Relaxed structures from a DFT study of the hcp Ru(0001) / 3.5 O atoms per nm² / fcc Rh(111) junction

They can include metastable forms and reference structures, such as a clean host or a free molecule. Learned potentials proposed many of the starting structures, and made any amorphous part.

The stack (O2Rh44Ru45), relaxed in r2SCAN under constraints:
91
Lattice="8.0879 0 0 -4.0439 7.0043 0 0 0 33" pbc="T T F"
Ru 0 1.557 6.5
Ru 2.696 1.557 6.5
Ru 5.392 1.557 6.5
Ru -1.348 3.891 6.5
Ru 1.348 3.891 6.5
Ru 4.044 3.891 6.5
Ru -2.696 6.226 6.5
Ru 0 6.226 6.5
Ru 2.696 6.226 6.5
Ru 0 0 8.635
Ru 2.696 0 8.635
Ru 5.392 0 8.635
Ru -1.348 2.335 8.635
Ru 1.348 2.335 8.635
Ru 4.044 2.335 8.635
Ru -2.696 4.67 8.635
Ru 0 4.67 8.635
Ru 2.696 4.67 8.635
Ru 0.004 1.555 10.762
Ru 2.697 1.557 10.765
Ru 5.389 1.555 10.762
Ru -1.347 3.896 10.762
Ru 1.35 3.893 10.754
Ru 4.043 3.893 10.754
Ru -2.695 6.227 10.764
Ru 0.001 6.227 10.764
Ru 2.697 6.225 10.754
Ru -0.001 0 12.92
Ru 2.697 0.001 12.908
Ru 5.396 0 12.92
Ru -1.347 2.336 12.876
Ru 1.349 2.338 12.92
Ru 4.046 2.338 12.92
Ru -2.696 4.67 12.92
Ru 0.003 4.67 12.92
Ru 2.697 4.671 12.906
Ru 0.056 1.527 15.021
Ru 5.339 1.527 15.021
Ru 2.698 1.564 15.026
Ru 1.359 3.899 15.036
Ru 4.036 3.899 15.036
Ru -1.346 3.958 15.02
Ru -2.7 6.225 15.027
Ru 0.007 6.225 15.027
Ru 2.698 6.217 15.036
O -1.346 2.339 16.09
Rh 2.697 0.001 17.19
Rh 1.381 2.338 17.196
Rh 4.014 2.338 17.196
Rh 0.02 4.697 17.195
Rh 2.697 4.672 17.191
Rh 5.375 4.697 17.195
Rh -4.028 6.979 17.195
Rh 1.335 6.979 17.195
O -1.347 2.334 18.439
Rh 0.098 1.502 19.421
Rh 5.297 1.502 19.421
Rh 2.697 1.553 19.433
Rh 1.361 3.898 19.403
Rh 4.033 3.898 19.403
Rh -1.347 4.003 19.419
Rh -2.692 6.229 19.433
Rh -0.001 6.229 19.433
Rh 2.697 6.214 19.403
Rh 1.349 0.777 21.642
Rh 4.045 0.777 21.642
Rh 6.741 0.775 21.646
Rh 0.003 3.113 21.646
Rh 2.697 3.115 21.63
Rh 5.391 3.113 21.646
Rh -1.347 5.444 21.643
Rh 1.351 5.445 21.63
Rh 4.043 5.445 21.63
Rh 0.001 0.002 23.804
Rh 2.697 0.002 23.804
Rh 5.393 0.002 23.804
Rh -1.347 2.336 23.804
Rh 1.349 2.336 23.804
Rh 4.045 2.336 23.804
Rh -2.695 4.671 23.804
Rh 0.001 4.671 23.804
Rh 2.697 4.671 23.804
Rh 0.001 1.558 25.994
Rh 2.697 1.558 25.994
Rh 5.393 1.558 25.994
Rh -1.347 3.893 25.994
Rh 1.349 3.893 25.994
Rh 4.045 3.893 25.994
Rh -2.695 6.228 25.994
Rh 0.001 6.228 25.994
Rh 2.697 6.228 25.994

The stack (O2Rh44Ru45), relaxed in r2SCAN under constraints:
91
Lattice="8.0879 0 0 -4.0439 7.0043 0 0 0 33" pbc="T T F"
Ru 0 1.557 6.5
Ru 2.696 1.557 6.5
Ru 5.392 1.557 6.5
Ru -1.348 3.891 6.5
Ru 1.348 3.891 6.5
Ru 4.044 3.891 6.5
Ru -2.696 6.226 6.5
Ru 0 6.226 6.5
Ru 2.696 6.226 6.5
Ru 0 0 8.635
Ru 2.696 0 8.635
Ru 5.392 0 8.635
Ru -1.348 2.335 8.635
Ru 1.348 2.335 8.635
Ru 4.044 2.335 8.635
Ru -2.696 4.67 8.635
Ru 0 4.67 8.635
Ru 2.696 4.67 8.635
Ru 0.001 1.557 10.765
Ru 2.697 1.557 10.765
Ru 5.393 1.554 10.755
Ru -1.343 3.89 10.761
Ru 1.349 3.892 10.765
Ru 4.041 3.89 10.761
Ru -2.695 6.231 10.761
Ru 0.003 6.228 10.754
Ru 2.694 6.228 10.755
Ru 0.001 0 12.917
Ru 2.698 0 12.917
Ru 5.394 0.002 12.907
Ru -1.348 2.337 12.917
Ru 1.35 2.337 12.902
Ru 4.048 2.337 12.917
Ru -2.694 4.67 12.869
Ru 0 4.672 12.917
Ru 2.699 4.672 12.917
Ru 5.394 1.547 15.04
Ru -0.005 1.554 15.029
Ru 2.706 1.554 15.029
Ru -1.292 3.862 15.019
Ru 1.35 3.903 15.029
Ru 3.992 3.862 15.019
Ru 0.013 6.234 15.039
Ru 2.688 6.234 15.039
Ru -2.694 6.291 15.018
O -2.694 4.673 16.092
Rh -0.01 0.035 17.2
Rh 2.711 0.035 17.2
Rh 5.394 0.003 17.212
Rh -1.324 2.313 17.201
Rh 1.35 2.337 17.18
Rh 4.024 2.313 17.201
Rh 0.034 4.665 17.201
Rh 2.667 4.665 17.201
O -2.693 4.676 18.437
Rh 1.35 0.796 19.429
Rh 4.044 0.783 19.449
Rh 6.745 0.783 19.449
Rh 5.394 3.017 19.447
Rh 0.014 3.112 19.428
Rh 2.687 3.112 19.428
Rh -1.259 5.503 19.449
Rh 1.35 5.45 19.449
Rh 3.96 5.503 19.448
Rh 0.005 1.564 21.649
Rh 2.697 1.564 21.649
Rh 1.351 3.893 21.65
Rh 5.395 1.563 21.66
Rh -1.342 3.895 21.673
Rh 4.043 3.895 21.673
Rh -2.693 6.236 21.673
Rh 0.004 6.231 21.661
Rh 2.698 6.231 21.661
Rh 0.003 0.003 23.824
Rh 2.699 0.003 23.824
Rh 5.395 0.003 23.824
Rh -1.345 2.338 23.824
Rh 1.351 2.338 23.824
Rh 4.047 2.338 23.824
Rh -2.693 4.672 23.824
Rh 0.003 4.672 23.824
Rh 2.699 4.672 23.824
Rh 1.351 0.781 26.015
Rh 4.047 0.781 26.015
Rh 6.743 0.781 26.015
Rh 0.003 3.116 26.015
Rh 2.699 3.116 26.015
Rh 5.395 3.116 26.015
Rh -1.345 5.451 26.015
Rh 1.351 5.451 26.015
Rh 4.047 5.451 26.015

The stack (O2Rh44Ru45), relaxed in r2SCAN under constraints:
91
Lattice="8.0879 0 0 -4.0439 7.0043 0 0 0 33" pbc="T T F"
Ru 0 1.557 6.5
Ru 2.696 1.557 6.5
Ru 5.392 1.557 6.5
Ru -1.348 3.891 6.5
Ru 1.348 3.891 6.5
Ru 4.044 3.891 6.5
Ru -2.696 6.226 6.5
Ru 0 6.226 6.5
Ru 2.696 6.226 6.5
Ru 0 0 8.635
Ru 2.696 0 8.635
Ru 5.392 0 8.635
Ru -1.348 2.335 8.635
Ru 1.348 2.335 8.635
Ru 4.044 2.335 8.635
Ru -2.696 4.67 8.635
Ru 0 4.67 8.635
Ru 2.696 4.67 8.635
Ru 0.004 1.555 10.761
Ru 2.696 1.557 10.763
Ru 5.389 1.555 10.761
Ru -1.347 3.896 10.761
Ru 1.35 3.892 10.753
Ru 4.043 3.892 10.753
Ru -2.695 6.226 10.762
Ru 0 6.226 10.762
Ru 2.696 6.224 10.753
Ru 2.697 0.001 12.909
Ru 5.395 0 12.921
Ru 8.086 0 12.921
Ru -1.347 2.335 12.88
Ru 1.349 2.338 12.921
Ru 4.045 2.338 12.921
Ru 0.003 4.67 12.92
Ru 2.697 4.671 12.909
Ru 5.391 4.67 12.92
Ru 0.057 1.526 15.022
Ru 5.337 1.526 15.022
Ru 2.697 1.563 15.027
Ru 1.357 3.897 15.038
Ru 4.038 3.897 15.038
Ru -1.347 3.958 15.021
Ru -2.7 6.224 15.028
Ru 0.006 6.224 15.028
Ru 2.697 6.22 15.039
O -1.347 2.337 16.088
Rh 2.697 0.001 17.181
Rh 1.381 2.342 17.186
Rh 4.014 2.342 17.186
Rh 0.02 4.696 17.186
Rh 2.697 4.674 17.181
Rh 5.375 4.696 17.186
Rh -4.03 6.979 17.186
Rh 1.337 6.979 17.185
O -1.347 2.336 18.426
Rh 0.08 1.516 19.426
Rh 2.697 1.55 19.428
Rh 5.314 1.516 19.426
Rh 1.361 3.902 19.403
Rh 4.033 3.902 19.403
Rh -1.347 3.983 19.426
Rh -2.687 6.234 19.427
Rh -0.006 6.234 19.427
Rh 2.697 6.218 19.404
Rh 2.697 0.005 21.643
Rh 5.397 0.002 21.639
Rh 8.085 0.002 21.639
Rh 1.35 2.347 21.64
Rh 4.044 2.347 21.64
Rh 0.006 4.671 21.639
Rh 2.697 4.675 21.635
Rh 5.388 4.671 21.639
Rh -1.347 2.339 21.655
Rh 1.349 0.782 23.799
Rh 4.045 0.782 23.799
Rh 6.741 0.782 23.799
Rh 0.001 3.117 23.799
Rh 2.697 3.117 23.799
Rh 5.393 3.117 23.799
Rh -1.347 5.451 23.799
Rh 1.349 5.451 23.799
Rh 4.045 5.451 23.799
Rh 0.001 1.56 25.989
Rh 2.697 1.56 25.989
Rh 5.393 1.56 25.989
Rh -1.347 3.895 25.989
Rh 1.349 3.895 25.989
Rh 4.045 3.895 25.989
Rh -2.695 6.23 25.989
Rh 0.001 6.23 25.989
Rh 2.697 6.23 25.989

The stack (O2Rh44Ru45), relaxed in r2SCAN under constraints:
91
Lattice="8.0879 0 0 -4.0439 7.0043 0 0 0 33" pbc="T T F"
Ru 0 1.557 6.5
Ru 2.696 1.557 6.5
Ru 5.392 1.557 6.5
Ru -1.348 3.891 6.5
Ru 1.348 3.891 6.5
Ru 4.044 3.891 6.5
Ru -2.696 6.226 6.5
Ru 0 6.226 6.5
Ru 2.696 6.226 6.5
Ru 0 0 8.635
Ru 2.696 0 8.635
Ru 5.392 0 8.635
Ru -1.348 2.335 8.635
Ru 1.348 2.335 8.635
Ru 4.044 2.335 8.635
Ru -2.696 4.67 8.635
Ru 0 4.67 8.635
Ru 2.696 4.67 8.635
Ru 0 1.556 10.764
Ru 2.696 1.553 10.755
Ru 5.392 1.556 10.764
Ru -1.348 3.891 10.765
Ru 1.344 3.888 10.761
Ru 4.048 3.888 10.761
Ru -2.694 6.227 10.755
Ru -0.002 6.227 10.755
Ru 2.696 6.23 10.76
Ru 2.696 0.001 12.907
Ru -1.348 2.335 12.904
Ru 1.35 2.335 12.916
Ru 4.042 2.335 12.916
Ru -2.697 4.671 12.916
Ru 0.001 4.671 12.917
Ru 2.696 4.669 12.869
Ru -4.043 7.003 12.917
Ru 1.347 7.003 12.917
Ru 2.696 1.544 15.044
Ru 0.008 1.551 15.031
Ru 5.383 1.551 15.031
Ru -1.348 3.901 15.031
Ru 1.294 3.861 15.018
Ru 4.097 3.861 15.017
Ru -2.685 6.232 15.043
Ru -0.011 6.232 15.043
Ru 2.696 6.288 15.017
O 2.696 4.67 16.092
Rh 0.01 0.031 17.194
Rh 2.696 0.002 17.21
Rh 5.382 0.031 17.194
Rh 1.326 2.313 17.194
Rh 4.066 2.313 17.194
Rh 6.74 2.334 17.173
Rh -2.666 4.661 17.195
Rh -0.031 4.661 17.195
O 2.696 4.676 18.436
Rh 1.35 0.778 19.449
Rh 4.042 0.778 19.449
Rh 6.74 0.794 19.433
Rh -0.014 3.106 19.433
Rh 5.406 3.106 19.433
Rh -1.348 5.452 19.449
Rh 2.696 3.036 19.464
Rh 1.276 5.489 19.466
Rh 4.115 5.489 19.466
Rh 2.696 0.001 21.674
Rh 5.395 0.003 21.673
Rh 8.084 0.003 21.673
Rh -1.348 2.335 21.669
Rh 1.344 2.338 21.673
Rh 4.048 2.338 21.673
Rh 0 4.665 21.674
Rh 2.696 4.67 21.702
Rh 5.392 4.665 21.674
Rh 0 1.56 23.832
Rh 2.696 1.56 23.832
Rh 5.392 1.56 23.832
Rh -1.348 3.894 23.832
Rh 1.348 3.894 23.832
Rh 4.044 3.894 23.832
Rh -2.696 6.229 23.832
Rh 0 6.229 23.832
Rh 2.696 6.229 23.832
Rh 1.348 0.781 26.022
Rh 4.044 0.781 26.022
Rh 6.74 0.781 26.022
Rh 0 3.116 26.022
Rh 2.696 3.116 26.022
Rh 5.392 3.116 26.022
Rh -1.348 5.451 26.022
Rh 1.348 5.451 26.022
Rh 4.044 5.451 26.022

The stack (O2Rh45Ru44), relaxed in r2SCAN under constraints:
91
Lattice="8.0879 0 0 -4.0439 7.0043 0 0 0 33" pbc="T T F"
Ru 0 1.557 6.5
Ru 2.696 1.557 6.5
Ru 5.392 1.557 6.5
Ru -1.348 3.891 6.5
Ru 1.348 3.891 6.5
Ru 4.044 3.891 6.5
Ru -2.696 6.226 6.5
Ru 0 6.226 6.5
Ru 2.696 6.226 6.5
Ru 0 0 8.635
Ru 2.696 0 8.635
Ru 5.392 0 8.635
Ru -1.348 2.335 8.635
Ru 1.348 2.335 8.635
Ru 4.044 2.335 8.635
Ru -2.696 4.67 8.635
Ru 0 4.67 8.635
Ru 2.696 4.67 8.635
Ru -0.005 1.548 10.771
Ru 2.696 1.556 10.756
Ru 5.394 1.556 10.756
Ru -1.348 3.891 10.771
Ru 1.346 3.885 10.754
Ru 4.045 3.893 10.757
Ru -2.705 6.226 10.77
Ru -0.006 6.227 10.754
Ru 2.694 6.225 10.757
Ru 0.017 4.679 12.837
Ru 1.334 2.323 12.905
Ru 4.017 2.319 12.896
Ru 6.726 2.336 12.929
Ru 2.69 4.664 12.91
Ru 5.386 4.659 12.93
Ru -1.365 6.999 12.904
Ru 1.342 7.002 12.91
Ru 4.03 6.997 12.904
O 5.951 3.437 14.522
Ru 1.39 3.826 14.965
Ru 2.688 6.223 15.04
Ru -0.036 6.297 14.963
Ru 0.036 1.484 15.058
Ru 2.664 1.538 15.054
Ru 5.408 1.52 15.066
Ru 4.02 3.925 15.065
Ru -2.742 6.294 15.058
O -0.334 4.478 15.533
Rh 1.317 2.307 17.238
Rh 4.028 2.328 17.224
Rh 2.671 4.651 17.226
Rh -1.39 6.993 17.238
Rh 1.319 6.998 17.227
Rh 4.004 6.983 17.239
Rh 6.707 2.282 17.263
Rh 5.329 4.672 17.262
Rh -0.077 4.628 17.446
Rh 1.317 0.764 19.48
Rh 4.016 0.768 19.466
Rh 6.706 0.76 19.48
Rh -0.022 3.088 19.504
Rh 2.671 3.101 19.465
Rh 5.371 3.105 19.469
Rh -1.384 5.448 19.503
Rh 1.323 5.437 19.491
Rh 4.007 5.434 19.48
Rh -0.027 1.544 21.683
Rh 2.671 1.548 21.674
Rh 5.362 1.548 21.679
Rh -1.378 3.88 21.69
Rh 1.325 3.878 21.688
Rh 4.016 3.878 21.68
Rh -2.725 6.218 21.684
Rh -0.027 6.221 21.687
Rh 2.68 6.223 21.669
Rh 1.32 2.32 23.846
Rh 4.016 2.32 23.846
Rh 6.712 2.32 23.846
Rh -0.028 4.654 23.846
Rh 2.668 4.654 23.846
Rh 5.364 4.654 23.846
Rh -1.376 6.989 23.846
Rh 1.32 6.989 23.846
Rh 4.016 6.989 23.846
Rh 1.32 0.763 26.037
Rh 4.016 0.763 26.037
Rh 6.712 0.763 26.037
Rh -0.028 3.098 26.037
Rh 2.668 3.098 26.037
Rh 5.364 3.098 26.037
Rh -1.376 5.433 26.037
Rh 1.32 5.433 26.037
Rh 4.016 5.433 26.037

The stack (O2Rh45Ru44), relaxed in r2SCAN under constraints:
91
Lattice="8.0879 0 0 -4.0439 7.0043 0 0 0 33" pbc="T T F"
Ru 0 1.557 6.5
Ru 2.696 1.557 6.5
Ru 5.392 1.557 6.5
Ru -1.348 3.891 6.5
Ru 1.348 3.891 6.5
Ru 4.044 3.891 6.5
Ru -2.696 6.226 6.5
Ru 0 6.226 6.5
Ru 2.696 6.226 6.5
Ru 0 0 8.635
Ru 2.696 0 8.635
Ru 5.392 0 8.635
Ru -1.348 2.335 8.635
Ru 1.348 2.335 8.635
Ru 4.044 2.335 8.635
Ru -2.696 4.67 8.635
Ru 0 4.67 8.635
Ru 2.696 4.67 8.635
Ru -0.005 1.549 10.771
Ru 2.695 1.557 10.755
Ru 5.394 1.556 10.755
Ru -1.349 3.891 10.772
Ru 1.346 3.886 10.755
Ru 4.045 3.893 10.756
Ru -2.705 6.227 10.77
Ru -0.007 6.228 10.755
Ru 2.694 6.226 10.76
Ru 0.017 4.68 12.836
Ru 5.387 0 12.911
Ru 1.334 2.322 12.908
Ru 4.016 2.319 12.902
Ru 6.725 2.335 12.929
Ru 2.692 4.666 12.912
Ru 5.385 4.659 12.929
Ru -1.366 7 12.907
Ru 4.031 6.998 12.908
O 5.95 3.437 14.518
Ru 1.394 3.825 14.961
Ru 2.69 6.225 15.04
Ru -0.035 6.301 14.959
Ru 0.034 1.485 15.06
Ru 2.665 1.539 15.05
Ru 5.408 1.52 15.064
Ru 4.018 3.926 15.064
Ru -2.742 6.293 15.059
O -0.335 4.478 15.506
Rh 1.313 2.311 17.231
Rh 4.027 2.327 17.224
Rh 2.662 4.653 17.225
Rh -1.386 6.985 17.232
Rh 1.316 6.986 17.224
Rh 4.001 6.98 17.246
Rh 6.708 2.298 17.257
Rh 5.343 4.661 17.258
Rh -0.077 4.626 17.427
Rh -0.044 1.523 19.465
Rh 2.655 1.533 19.462
Rh 5.335 1.526 19.47
Rh -1.419 3.849 19.485
Rh 1.313 3.852 19.478
Rh 3.99 3.857 19.469
Rh -2.747 6.203 19.465
Rh -0.05 6.216 19.477
Rh 2.646 6.197 19.455
Rh 1.301 0.748 21.659
Rh 6.695 0.748 21.666
Rh 4.001 0.754 21.671
Rh -0.044 3.083 21.67
Rh 2.657 3.084 21.67
Rh 5.346 3.084 21.667
Rh -1.393 5.421 21.671
Rh 1.304 5.419 21.665
Rh 3.997 5.421 21.666
Rh 1.304 2.311 23.833
Rh 4 2.311 23.833
Rh 6.696 2.311 23.833
Rh -0.044 4.646 23.833
Rh 2.652 4.646 23.833
Rh 5.348 4.646 23.833
Rh -1.392 6.98 23.833
Rh 1.304 6.98 23.833
Rh 4 6.98 23.833
Rh -0.044 1.533 26.024
Rh 2.652 1.533 26.024
Rh 5.348 1.533 26.024
Rh -1.392 3.867 26.024
Rh 1.304 3.867 26.024
Rh 4 3.867 26.024
Rh -2.74 6.202 26.024
Rh -0.044 6.202 26.024
Rh 2.652 6.202 26.024

The stack (O2Rh44Ru45), relaxed in r2SCAN under constraints:
91
Lattice="8.0879 0 0 -4.0439 7.0043 0 0 0 33" pbc="T T F"
Ru 0 1.557 6.5
Ru 2.696 1.557 6.5
Ru 5.392 1.557 6.5
Ru -1.348 3.891 6.5
Ru 1.348 3.891 6.5
Ru 4.044 3.891 6.5
Ru -2.696 6.226 6.5
Ru 0 6.226 6.5
Ru 2.696 6.226 6.5
Ru 0 0 8.635
Ru 2.696 0 8.635
Ru 5.392 0 8.635
Ru -1.348 2.335 8.635
Ru 1.348 2.335 8.635
Ru 4.044 2.335 8.635
Ru -2.696 4.67 8.635
Ru 0 4.67 8.635
Ru 2.696 4.67 8.635
Ru 0.002 1.555 10.764
Ru 2.696 1.556 10.767
Ru 5.386 1.555 10.765
Ru -1.349 3.897 10.765
Ru 1.348 3.896 10.757
Ru 4.04 3.894 10.751
Ru -2.696 6.226 10.767
Ru -0.002 6.227 10.765
Ru 2.692 6.223 10.757
Ru 2.692 0.003 12.902
Ru 5.388 0.001 12.926
Ru 1.351 2.342 12.913
Ru 4.04 2.338 12.921
Ru 6.739 2.335 12.871
Ru -0.003 4.674 12.927
Ru 2.69 4.673 12.908
Ru 5.387 4.672 12.921
Ru 4.039 6.998 12.913
Ru 0.08 1.511 14.987
Ru 5.328 1.524 15.016
Ru 2.691 1.58 15.042
Ru 4.013 3.91 15.015
Ru -1.35 3.965 15.015
Ru -2.718 6.22 15.042
Ru -0.002 6.228 15.046
Ru 1.349 3.908 15.052
Ru 2.683 6.219 15.052
O -1.3 2.309 16.033
Rh 2.663 0.021 17.209
Rh 8.062 0.033 17.231
Rh 1.309 2.343 17.23
Rh 3.912 2.306 17.223
Rh 0.009 4.705 17.244
Rh 2.645 4.702 17.24
Rh -2.735 4.802 17.223
Rh 1.322 6.982 17.245
O 5.667 2.956 17.768
Rh 1.309 0.805 19.459
Rh 4.021 0.781 19.48
Rh 6.722 0.782 19.478
Rh -0.011 3.132 19.476
Rh 2.648 3.143 19.486
Rh -1.359 5.471 19.481
Rh 1.322 5.466 19.48
Rh 3.998 5.48 19.486
Rh 5.389 3.118 19.642
Rh -0.033 1.581 21.689
Rh 2.66 1.58 21.684
Rh 5.356 1.569 21.712
Rh -1.373 3.923 21.712
Rh 1.314 3.913 21.7
Rh 4.001 3.921 21.704
Rh -2.73 6.253 21.683
Rh -0.034 6.252 21.694
Rh 2.664 6.251 21.699
Rh 2.655 0.026 23.864
Rh 5.351 0.026 23.864
Rh 8.047 0.026 23.864
Rh 1.307 2.361 23.864
Rh 4.003 2.361 23.864
Rh 6.699 2.361 23.864
Rh -0.041 4.695 23.864
Rh 2.655 4.695 23.864
Rh 5.351 4.695 23.864
Rh 1.307 0.804 26.055
Rh 4.003 0.804 26.055
Rh 6.699 0.804 26.055
Rh -0.041 3.139 26.055
Rh 2.655 3.139 26.055
Rh 5.351 3.139 26.055
Rh -1.389 5.474 26.055
Rh 1.307 5.474 26.055
Rh 4.003 5.474 26.055

The stack (O2Rh45Ru44), relaxed in r2SCAN under constraints:
91
Lattice="8.0879 0 0 -4.0439 7.0043 0 0 0 33" pbc="T T F"
Ru 0 1.557 6.5
Ru 2.696 1.557 6.5
Ru 5.392 1.557 6.5
Ru -1.348 3.891 6.5
Ru 1.348 3.891 6.5
Ru 4.044 3.891 6.5
Ru -2.696 6.226 6.5
Ru 0 6.226 6.5
Ru 2.696 6.226 6.5
Ru 0 0 8.635
Ru 2.696 0 8.635
Ru 5.392 0 8.635
Ru -1.348 2.335 8.635
Ru 1.348 2.335 8.635
Ru 4.044 2.335 8.635
Ru -2.696 4.67 8.635
Ru 0 4.67 8.635
Ru 2.696 4.67 8.635
Ru 2.691 1.548 10.77
Ru 0.003 1.556 10.757
Ru 5.392 1.556 10.756
Ru -1.346 3.893 10.757
Ru 1.347 3.891 10.77
Ru 4.042 3.885 10.754
Ru -2.697 6.225 10.757
Ru -0.009 6.226 10.77
Ru 2.69 6.227 10.754
Ru 2.713 4.679 12.837
Ru 1.335 2.336 12.931
Ru 4.031 2.323 12.905
Ru 6.712 2.319 12.894
Ru -0.004 4.658 12.932
Ru 5.387 4.666 12.91
Ru -1.362 6.997 12.905
Ru 1.332 7 12.904
Ru 4.039 7.003 12.91
O 0.567 3.44 14.52
Ru 4.086 3.825 14.965
Ru -2.705 6.221 15.043
Ru 2.66 6.295 14.963
Ru 0.015 1.521 15.068
Ru 2.731 1.484 15.062
Ru 5.359 1.537 15.056
Ru -1.372 3.923 15.067
Ru -0.045 6.292 15.061
O 2.368 4.481 15.553
Rh 4.013 2.308 17.23
Rh 6.725 2.327 17.216
Rh 5.366 4.651 17.219
Rh -1.388 6.982 17.233
Rh 1.309 6.99 17.231
Rh 4.015 6.993 17.219
Rh 1.316 2.283 17.253
Rh -0.061 4.669 17.252
Rh 2.621 4.626 17.462
Rh 1.314 0.766 19.484
Rh 4.023 0.766 19.481
Rh 6.714 0.761 19.466
Rh -0.018 3.103 19.471
Rh 2.675 3.071 19.514
Rh 5.365 3.1 19.465
Rh -1.376 5.423 19.484
Rh 4.035 5.442 19.503
Rh 1.302 5.452 19.515
Rh 1.323 2.318 21.694
Rh 4.024 2.318 21.692
Rh 6.714 2.318 21.685
Rh -0.025 4.653 21.694
Rh 2.675 4.655 21.704
Rh 5.371 4.653 21.689
Rh -1.377 6.986 21.679
Rh 1.326 6.992 21.692
Rh 4.021 6.991 21.688
Rh -0.024 1.544 23.851
Rh 2.672 1.544 23.851
Rh 5.368 1.544 23.851
Rh -1.372 3.879 23.851
Rh 1.324 3.879 23.851
Rh 4.02 3.879 23.851
Rh -2.72 6.214 23.851
Rh -0.024 6.214 23.851
Rh 2.672 6.214 23.851
Rh 1.324 0.766 26.041
Rh 4.02 0.766 26.041
Rh 6.716 0.766 26.041
Rh -0.024 3.101 26.041
Rh 2.672 3.101 26.041
Rh 5.368 3.101 26.041
Rh -1.372 5.435 26.041
Rh 1.324 5.435 26.041
Rh 4.02 5.435 26.041

The stack (O2Rh44Ru45), relaxed in r2SCAN under constraints:
91
Lattice="8.0879 0 0 -4.0439 7.0043 0 0 0 33" pbc="T T F"
Ru 0 1.557 6.5
Ru 2.696 1.557 6.5
Ru 5.392 1.557 6.5
Ru -1.348 3.891 6.5
Ru 1.348 3.891 6.5
Ru 4.044 3.891 6.5
Ru -2.696 6.226 6.5
Ru 0 6.226 6.5
Ru 2.696 6.226 6.5
Ru 0 0 8.635
Ru 2.696 0 8.635
Ru 5.392 0 8.635
Ru -1.348 2.335 8.635
Ru 1.348 2.335 8.635
Ru 4.044 2.335 8.635
Ru -2.696 4.67 8.635
Ru 0 4.67 8.635
Ru 2.696 4.67 8.635
Ru 0.002 1.555 10.76
Ru 2.696 1.556 10.764
Ru 5.389 1.554 10.763
Ru -1.348 3.894 10.763
Ru 1.35 3.893 10.755
Ru 4.043 3.891 10.755
Ru -2.695 6.225 10.764
Ru 0.002 6.224 10.76
Ru 2.695 6.222 10.755
Ru 8.084 0.001 12.915
Ru -1.348 2.334 12.881
Ru 1.345 2.337 12.916
Ru 4.047 2.333 12.923
Ru -2.693 4.668 12.923
Ru 0.003 4.666 12.926
Ru 2.696 4.669 12.909
Ru -1.343 7.001 12.896
Ru 1.353 7.003 12.927
Ru 0.053 1.525 15.024
Ru 5.352 1.522 15.037
Ru 2.69 1.552 15.015
Ru -1.339 3.943 15.035
Ru 1.367 3.887 15.043
Ru 4.043 3.891 15.018
Ru -2.696 6.231 15.014
Ru 0.013 6.217 15.033
Ru 2.709 6.211 15.043
O -1.328 2.324 16.142
Rh 1.363 2.323 17.204
Rh 3.957 2.267 17.158
Rh 0.058 4.664 17.198
Rh 2.707 4.664 17.183
Rh -2.682 4.779 17.158
Rh -4.025 6.997 17.203
Rh -1.331 6.993 17.176
Rh 1.38 6.956 17.197
O 5.572 3.01 18.243
Rh 0.098 1.501 19.434
Rh 2.761 1.487 19.448
Rh 1.446 3.831 19.433
Rh -2.601 6.205 19.45
Rh 2.797 6.173 19.433
Rh 5.508 1.388 19.47
Rh -1.144 3.876 19.471
Rh 4.096 3.861 19.454
Rh 0.081 6.18 19.451
Rh 2.812 4.603 21.645
Rh -1.242 2.274 21.658
Rh 1.453 2.277 21.652
Rh 4.147 2.275 21.662
Rh -2.592 4.612 21.662
Rh 0.104 4.604 21.658
Rh -3.94 6.943 21.652
Rh -1.242 6.945 21.657
Rh 1.457 6.95 21.658
Rh 1.452 0.717 23.819
Rh 4.148 0.717 23.819
Rh 6.844 0.717 23.819
Rh 0.104 3.051 23.819
Rh 2.8 3.051 23.819
Rh 5.496 3.051 23.819
Rh -1.244 5.386 23.819
Rh 1.452 5.386 23.819
Rh 4.148 5.386 23.819
Rh 0.104 1.495 26.01
Rh 2.8 1.495 26.01
Rh 5.496 1.495 26.01
Rh -1.244 3.83 26.01
Rh 1.452 3.83 26.01
Rh 4.148 3.83 26.01
Rh -2.592 6.164 26.01
Rh 0.104 6.164 26.01
Rh 2.8 6.164 26.01
